Relaxed structures from a DFT study of an extra Cl atom in amorphous TaN

They can include metastable forms, forms that only their symmetry keeps from distorting, and reference structures, such as a clean host or a free molecule. Many lattices were held, and may come from another functional. Learned potentials proposed many of the starting structures, and made any amorphous part.

A cell of the glass after its guest was taken out (56 N and 56 Ta atoms), relaxed in r2SCAN:
112
Lattice="10.9836 0.1176 -0.1858 0.1194 11.182 0.0872 -0.1883 0.0863 11.0105" pbc="T T T"
Ta 9.299 3.409 -0.007
Ta 7.051 5.603 0.225
N 1.482 9.742 0.211
Ta 4.52 11.041 0.222
N 8.393 10.065 0.373
N 10.151 1.513 0.639
N 2.197 5.829 0.569
Ta 1.21 0.597 0.693
Ta 4.224 5.091 0.786
N 9.551 6.269 0.794
N 5.668 1.328 0.908
Ta 1.253 4.031 1.202
Ta 5.32 7.825 1.263
Ta 8.584 8.084 1.307
Ta 3.533 2.089 1.417
N 8.083 4.106 1.413
N 10.546 8.822 1.491
N 5.699 9.775 1.542
Ta 6.29 3.127 1.591
Ta 0.531 6.868 1.56
Ta 9.888 10.753 1.69
N 3.049 11.16 1.903
N 7.021 6.9 2.055
Ta 7.201 11.044 2.061
N 1.498 2.226 2.2
Ta 1.564 9.36 2.269
N 4.423 3.794 2.419
N 4.257 6.547 2.379
Ta 9.39 5.207 2.607
Ta 10.461 2.167 2.705
N 0.538 5.117 2.765
N 8.842 0.855 2.931
N 8.239 9.459 3.094
Ta 5.89 5.454 3.207
Ta 4.576 10.432 3.182
N 1.38 7.691 3.449
N 5.969 0.634 3.602
Ta 2.101 0.859 3.749
N 6.606 3.567 3.661
N 9.298 3.427 3.891
Ta 3.547 7.682 3.935
Ta 4.764 2.483 4.096
N 2.606 9.784 4.061
Ta 7.632 1.897 4.217
Ta 8.308 7.721 4.284
Ta 0.987 6.005 4.556
N 9.52 6.069 4.595
Ta 9.653 10.759 4.635
N 0.167 1.185 4.654
N 2.759 2.556 4.685
N 5.145 9.054 4.669
N 6.694 6.445 4.948
N 2.981 5.807 4.953
Ta 7.937 4.639 5.063
N 9.756 8.749 5.246
Ta 0.938 8.879 5.327
Ta 6.516 10.63 5.439
N 0.424 4.333 5.585
Ta 10.215 2.773 5.751
Ta 4.847 5.441 5.869
Ta 3.54 10.002 5.885
Ta 2.315 3.944 6.014
N 7.958 2.73 6.116
Ta 5.962 7.964 6.304
Ta 0.762 0.187 6.445
Ta 3.283 1.48 6.424
N 0.828 7.036 6.371
N 5.015 0.179 6.614
Ta 10.176 5.61 6.655
Ta 5.97 2.131 6.832
Ta 2.945 7.098 6.835
Ta 8.468 0.636 6.892
N 1.303 2.32 7.042
N 8.196 5.276 7.056
Ta 8.833 8.99 7.088
N 3.388 4.952 7.439
N 4.236 8.645 7.388
N 0.539 9.574 7.532
N 9.769 1.938 7.742
N 5.695 6.312 7.739
N 2.712 11.093 7.679
N 9.63 7.232 8.04
Ta 8.246 3.493 8.1
N 4.468 2.365 8.308
Ta 0.654 7.75 8.387
N 0.539 5.303 8.476
Ta 7.58 6.695 8.492
Ta 4.618 10.441 8.533
Ta 0.205 3.2 8.647
Ta 5.093 4.557 8.73
N 8.912 10.449 8.676
N 2.658 7.091 8.915
Ta 4.743 7.594 9.296
Ta 1.629 10.365 9.264
Ta 2.465 4.997 9.448
Ta 2.809 2.014 9.522
Ta 7.269 9.503 9.634
Ta 9.787 0.974 9.657
N 0.826 1.263 9.676
N 8.208 4.99 9.704
Ta 6.037 1.976 9.818
Ta 10.077 5.97 9.791
N 6.045 11.083 9.776
N 7.992 2.171 9.899
N 3.571 9.425 9.968
Ta 10.242 9.441 10.323
N 0.258 7.478 10.474
N 6.646 7.715 10.49
N -0.041 4.026 10.597
N 5.669 3.971 10.665
Ta 2.309 8.025 10.786
N 2.827 3.562 10.95

A cell of the glass after its guest was taken out (56 N and 56 Ta atoms), relaxed in r2SCAN:
112
Lattice="10.9836 0.1176 -0.1858 0.1194 11.182 0.0872 -0.1883 0.0863 11.0105" pbc="T T T"
Ta 9.203 3.397 -0.033
N 4.797 1.612 0.211
N 1.506 9.75 0.197
Ta 7.095 5.614 0.251
Ta 4.407 10.773 0.256
N 8.391 10.044 0.433
N 10.156 1.537 0.593
N 2.199 5.883 0.615
Ta 1.234 0.611 0.676
Ta 4.237 5.154 0.799
N 9.51 6.242 0.781
Ta 1.214 4.098 1.148
Ta 5.366 7.843 1.308
Ta 8.602 8.074 1.322
Ta 6.227 3.045 1.482
N 8.032 4.071 1.452
N 10.555 8.848 1.478
N 5.734 9.853 1.545
Ta 3.433 2.205 1.552
Ta 0.499 6.871 1.554
Ta 9.969 10.803 1.606
N 3.048 11.223 1.905
N 7.065 6.887 2.115
N 1.418 2.274 2.224
Ta 1.597 9.342 2.249
Ta 7.306 10.881 2.26
N 4.378 3.848 2.443
N 4.301 6.546 2.415
Ta 9.365 5.158 2.63
Ta 10.437 2.208 2.666
N 0.497 5.127 2.77
N 8.922 0.8 2.901
Ta 5.916 5.376 3.202
N 8.22 9.386 3.212
Ta 4.574 10.448 3.181
N 1.39 7.672 3.438
N 5.971 0.583 3.631
Ta 2.069 0.861 3.74
N 6.576 3.473 3.672
N 9.25 3.394 3.935
Ta 3.56 7.69 3.904
Ta 4.745 2.388 4.012
N 2.621 9.759 4.038
Ta 7.681 1.833 4.148
Ta 8.318 7.604 4.303
N 0.167 1.147 4.62
Ta 1.05 5.968 4.551
N 9.545 6.017 4.628
Ta 9.721 10.742 4.619
N 2.776 2.531 4.702
N 5.139 9.076 4.706
N 6.666 6.46 4.945
N 3.025 5.765 4.974
Ta 7.894 4.593 5.162
N 9.794 8.718 5.242
Ta 0.947 8.823 5.318
Ta 6.636 10.554 5.441
N 0.467 4.298 5.545
Ta 10.286 2.725 5.732
Ta 4.945 5.4 5.867
Ta 3.522 9.972 5.874
Ta 2.34 3.889 6.093
Ta 5.995 7.965 6.331
Ta 3.307 1.449 6.418
N 0.876 6.987 6.372
Ta 0.776 0.127 6.454
N 5.143 11.267 6.607
N 6.302 3.961 6.692
Ta 10.247 5.574 6.677
Ta 3.015 7.09 6.816
Ta 8.512 0.624 6.889
Ta 6.002 1.98 6.853
N 1.277 2.246 6.969
N 8.272 5.45 7.001
Ta 8.954 8.995 7.101
N 3.51 4.919 7.439
N 4.285 8.649 7.381
N 0.518 9.528 7.533
N 2.735 11.024 7.636
N 9.712 2.072 7.689
N 5.748 6.386 7.802
Ta 8.181 3.564 7.953
N 9.713 7.221 8.06
N 4.481 2.185 8.338
Ta 0.711 7.722 8.392
N 0.659 5.286 8.511
Ta 7.664 6.703 8.5
Ta 4.672 10.473 8.493
Ta 0.272 3.197 8.602
Ta 5.277 4.537 8.686
N 8.968 10.455 8.715
N 2.723 7.093 8.908
Ta 1.638 10.384 9.243
Ta 4.782 7.592 9.337
Ta 2.58 5.017 9.377
Ta 9.858 1.001 9.594
N 0.932 1.324 9.664
Ta 2.954 2.051 9.683
N 8.203 4.974 9.692
Ta 7.298 9.517 9.658
Ta 6.151 1.928 9.816
N 8.082 2.157 9.764
Ta 10.109 5.92 9.786
N 3.569 9.423 9.909
N 6.016 11.052 9.882
Ta 10.266 9.439 10.287
N 0.271 7.466 10.473
N -0.102 3.949 10.581
N 6.707 7.742 10.556
N 5.716 4.03 10.666
Ta 2.313 8.015 10.809
N 2.796 3.682 10.982

A cell of the glass after its guest was taken out (56 N and 56 Ta atoms), relaxed in r2SCAN:
112
Lattice="10.9836 0.1176 -0.1858 0.1194 11.182 0.0872 -0.1883 0.0863 11.0105" pbc="T T T"
Ta 9.243 3.375 -0.023
Ta 7.107 5.629 0.214
N 1.61 9.692 0.185
Ta 4.586 10.953 0.284
N 8.421 10.072 0.369
N 10.139 1.488 0.6
Ta 1.204 0.531 0.684
Ta 4.327 5.078 0.69
N 2.27 5.834 0.69
N 9.501 6.265 0.785
N 5.641 1.321 0.913
Ta 1.263 4.041 1.148
Ta 5.298 7.851 1.145
Ta 8.592 8.107 1.325
Ta 3.542 2.126 1.409
N 8.063 4.124 1.429
N 10.586 8.823 1.468
Ta 6.29 3.114 1.642
Ta 0.478 6.823 1.561
N 5.79 9.782 1.675
Ta 9.9 10.744 1.685
N 3.079 11.218 1.864
N 3.481 8.302 1.973
Ta 7.186 11.146 2.025
N 1.486 2.241 2.148
N 7.001 6.952 2.053
Ta 1.627 9.275 2.263
N 4.404 3.88 2.42
Ta 9.419 5.143 2.624
Ta 10.451 2.177 2.67
N 0.533 5.068 2.761
N 8.851 0.844 2.909
Ta 5.955 5.507 3.127
N 8.348 9.472 3.065
Ta 4.499 10.451 3.216
N 1.329 7.647 3.477
N 5.967 0.578 3.624
Ta 2.083 0.868 3.702
N 6.578 3.556 3.747
N 9.27 3.397 3.926
Ta 3.66 7.476 3.914
Ta 4.726 2.42 4.031
N 2.52 9.898 4.053
Ta 7.655 1.875 4.187
Ta 8.343 7.689 4.257
N 0.155 1.144 4.61
Ta 0.983 5.958 4.555
N 9.582 6.052 4.593
N 5.089 8.936 4.589
Ta 9.652 10.727 4.59
N 2.761 2.513 4.688
N 3.004 5.737 4.939
N 6.723 6.447 4.902
Ta 7.943 4.643 5.139
N 9.776 8.716 5.237
Ta 0.933 8.817 5.322
Ta 6.442 10.614 5.471
N 0.473 4.285 5.562
Ta 10.275 2.737 5.738
Ta 4.968 5.361 5.812
Ta 3.518 9.883 5.869
Ta 2.359 3.863 6.071
Ta 5.945 7.913 6.26
Ta 0.728 0.121 6.424
Ta 3.287 1.379 6.402
N 0.875 6.991 6.385
N 6.334 3.944 6.652
Ta 10.271 5.574 6.694
Ta 8.451 0.63 6.841
N 5.088 11.185 6.819
Ta 5.926 2.005 6.89
Ta 2.98 7.007 6.866
N 1.299 2.228 7
N 8.304 5.46 6.998
Ta 8.946 9.012 7.106
N 3.531 4.929 7.398
N 4.236 8.553 7.422
N 0.463 9.506 7.497
N 2.647 10.964 7.629
N 9.681 2.046 7.685
N 5.796 6.337 7.718
Ta 8.168 3.564 7.943
N 9.699 7.264 8.133
N 4.455 2.246 8.374
Ta 0.717 7.731 8.412
N 0.657 5.288 8.517
Ta 7.656 6.72 8.479
Ta 0.235 3.188 8.62
Ta 4.363 10.277 8.612
Ta 5.294 4.524 8.669
N 8.956 10.44 8.707
N 2.713 7.101 8.967
Ta 1.47 10.433 9.237
Ta 2.586 5.003 9.357
Ta 4.824 7.343 9.391
Ta 9.822 0.972 9.582
Ta 2.815 2.029 9.554
Ta 7.298 9.602 9.645
N 0.864 1.326 9.687
N 8.21 4.968 9.671
N 5.913 11.049 9.723
Ta 6.111 1.972 9.849
N 8.021 2.109 9.823
Ta 10.123 5.9 9.797
Ta 10.302 9.398 10.315
N 4.139 9.062 10.405
N 0.311 7.432 10.495
N 6.84 7.76 10.488
N -0.083 3.94 10.591
N 5.692 3.952 10.673
N 2.85 3.589 10.898
Ta 2.406 7.906 10.914

A cell of the glass after its guest was taken out (56 N and 56 Ta atoms), relaxed in r2SCAN:
112
Lattice="10.9836 0.1176 -0.1858 0.1194 11.182 0.0872 -0.1883 0.0863 11.0105" pbc="T T T"
Ta 9.176 3.378 -0.018
Ta 7.011 5.694 0.22
N 1.618 9.759 0.159
Ta 4.509 10.929 0.324
N 8.43 10.083 0.356
N 2.191 5.82 0.487
N 10.102 1.499 0.603
Ta 1.15 0.573 0.679
Ta 4.228 5.095 0.775
N 9.525 6.317 0.8
N 5.494 1.34 0.965
Ta 1.214 4.058 1.106
Ta 5.126 7.973 1.277
Ta 8.57 8.123 1.313
Ta 3.473 2.118 1.408
N 8.038 4.224 1.423
Ta 0.56 6.856 1.498
N 10.604 8.819 1.463
Ta 6.348 3.121 1.594
N 5.786 9.844 1.677
Ta 9.89 10.725 1.704
Ta 7.028 0.114 1.9
N 6.889 7.031 1.944
N 3.029 11.201 1.926
N 1.456 2.256 2.171
Ta 1.62 9.331 2.232
N 4.447 3.713 2.404
N 4.219 6.494 2.383
Ta 9.429 5.196 2.611
Ta 10.431 2.18 2.656
N 0.549 5.111 2.727
N 8.836 0.846 2.913
N 8.377 9.466 3.035
Ta 5.923 5.474 3.156
Ta 4.558 10.448 3.249
N 1.411 7.658 3.403
N 5.98 0.62 3.645
Ta 2.077 0.848 3.71
N 6.591 3.571 3.731
N 9.275 3.427 3.907
Ta 3.571 7.647 3.914
Ta 4.743 2.414 4.088
N 2.619 9.737 4.058
Ta 7.679 1.9 4.199
Ta 8.359 7.702 4.248
Ta 1.065 5.964 4.53
N 0.151 1.154 4.593
N 9.584 6.072 4.587
Ta 9.657 10.736 4.586
N 2.759 2.498 4.688
N 5.17 9.077 4.703
N 6.691 6.497 4.888
N 3.029 5.737 4.966
Ta 7.95 4.661 5.121
N 9.781 8.734 5.224
Ta 0.948 8.818 5.302
N 0.502 4.299 5.53
Ta 6.474 10.688 5.52
Ta 10.287 2.749 5.719
Ta 4.963 5.363 5.85
Ta 3.516 9.911 5.928
Ta 2.369 3.848 6.09
Ta 5.971 7.961 6.289
Ta 0.732 0.134 6.389
Ta 3.296 1.358 6.398
N 0.876 6.984 6.358
N 6.34 3.953 6.657
Ta 10.283 5.572 6.666
Ta 8.475 0.658 6.832
Ta 2.999 7.04 6.802
Ta 5.916 2.031 6.935
N 5.102 11.193 6.891
N 1.299 2.227 6.993
N 8.31 5.467 6.97
Ta 8.956 9.019 7.096
N 3.542 4.902 7.423
N 4.258 8.566 7.443
N 0.418 9.53 7.468
N 2.645 10.97 7.644
N 9.688 2.071 7.672
N 5.791 6.342 7.723
Ta 8.157 3.565 7.942
N 9.7 7.266 8.088
N 4.466 2.269 8.43
Ta 7.671 6.72 8.435
Ta 0.714 7.747 8.377
N 0.643 5.301 8.53
Ta 0.217 3.207 8.608
Ta 5.301 4.532 8.696
Ta 4.359 10.26 8.674
N 8.954 10.464 8.683
N 2.744 7.061 8.89
Ta 1.435 10.446 9.201
Ta 2.555 5.01 9.381
Ta 4.829 7.361 9.376
Ta 9.793 0.995 9.581
Ta 2.79 2.036 9.555
Ta 7.295 9.611 9.631
N 0.828 1.34 9.679
N 8.171 4.995 9.69
N 8.021 2.153 9.757
Ta 10.094 5.92 9.791
N 5.902 11.063 9.788
Ta 6.108 1.957 9.914
Ta 10.276 9.434 10.312
N 10.828 4.054 10.385
N 0.239 7.475 10.442
N 6.952 7.742 10.361
N 4.218 9.024 10.508
N 5.671 3.965 10.705
Ta 2.314 8.016 10.719
N 2.842 3.584 10.918

A cell of the glass after its guest was taken out (56 N and 56 Ta atoms), relaxed in r2SCAN:
112
Lattice="10.9836 0.1176 -0.1858 0.1194 11.182 0.0872 -0.1883 0.0863 11.0105" pbc="T T T"
Ta 9.236 3.36 -0.011
Ta 7.112 5.614 0.229
N 1.521 9.682 0.242
Ta 4.542 11.043 0.198
N 8.439 10.029 0.371
N 10.141 1.469 0.611
Ta 1.212 0.535 0.672
Ta 4.291 5.059 0.701
N 2.305 5.846 0.761
N 9.492 6.247 0.821
N 5.648 1.336 0.911
Ta 1.257 4.04 1.14
Ta 5.338 7.811 1.227
Ta 8.586 8.076 1.342
Ta 3.526 2.135 1.371
N 8.078 4.109 1.447
N 10.566 8.794 1.501
Ta 6.288 3.114 1.63
Ta 0.495 6.801 1.569
N 5.745 9.785 1.555
Ta 9.889 10.73 1.683
N 3.065 11.226 1.859
N 3.498 8.352 1.962
Ta 7.181 11.111 2.046
N 1.477 2.233 2.135
N 7.015 6.924 2.111
Ta 1.588 9.27 2.297
N 4.407 3.865 2.416
Ta 10.445 2.167 2.679
Ta 9.433 5.124 2.65
N 0.541 5.051 2.784
N 8.864 0.827 2.91
N 8.3 9.465 3.1
Ta 5.95 5.482 3.16
Ta 4.498 10.405 3.152
N 1.357 7.63 3.5
N 5.92 0.581 3.591
Ta 2.094 0.892 3.693
N 6.574 3.542 3.741
N 9.263 3.376 3.942
Ta 3.65 7.476 3.913
Ta 4.709 2.44 4.019
N 2.513 9.923 4.051
Ta 7.644 1.85 4.159
Ta 8.341 7.676 4.283
N 0.172 1.117 4.615
Ta 0.985 5.945 4.582
N 9.569 6.031 4.615
N 5.081 8.938 4.572
Ta 9.674 10.723 4.6
N 2.743 2.554 4.69
N 6.725 6.445 4.928
N 3.005 5.737 4.968
Ta 7.921 4.617 5.162
N 9.789 8.708 5.253
Ta 0.94 8.809 5.335
Ta 6.522 10.572 5.393
N 0.453 4.272 5.585
Ta 10.275 2.692 5.739
Ta 4.956 5.4 5.829
Ta 3.526 9.923 5.839
Ta 2.338 3.882 6.123
Ta 5.966 7.942 6.276
Ta 3.282 1.436 6.395
N 0.879 6.987 6.405
Ta 0.768 0.096 6.457
N 5.108 11.251 6.637
N 6.317 3.968 6.676
Ta 10.255 5.563 6.717
Ta 5.953 2.005 6.848
Ta 8.469 0.623 6.855
Ta 2.995 7.055 6.869
N 1.26 2.199 6.981
N 8.284 5.455 7.011
Ta 8.958 8.997 7.12
N 3.564 4.941 7.423
N 4.251 8.616 7.374
N 0.524 9.501 7.556
N 9.669 2.048 7.707
N 2.715 11.03 7.662
N 5.775 6.397 7.753
Ta 8.17 3.571 7.967
N 9.701 7.223 8.128
N 4.469 2.236 8.333
Ta 0.71 7.686 8.441
Ta 7.657 6.704 8.511
Ta 4.587 10.425 8.516
Ta 0.238 3.176 8.605
N 0.659 5.297 8.554
Ta 5.349 4.567 8.67
N 8.965 10.443 8.706
N 2.722 7.086 8.973
Ta 2.606 4.976 9.288
Ta 4.795 7.545 9.34
Ta 1.67 10.303 9.283
Ta 2.827 1.936 9.522
Ta 9.814 0.952 9.602
N 0.84 1.212 9.634
Ta 7.302 9.543 9.643
N 8.22 4.951 9.691
Ta 6.109 1.99 9.84
N 8.026 2.11 9.827
Ta 10.131 5.878 9.827
N 6.025 11.075 9.779
N 3.649 9.353 10.02
Ta 10.312 9.392 10.334
N 0.329 7.415 10.522
N -0.086 3.888 10.585
N 6.736 7.758 10.552
N 5.685 3.973 10.67
N 2.836 3.573 10.841
Ta 2.401 7.945 10.934
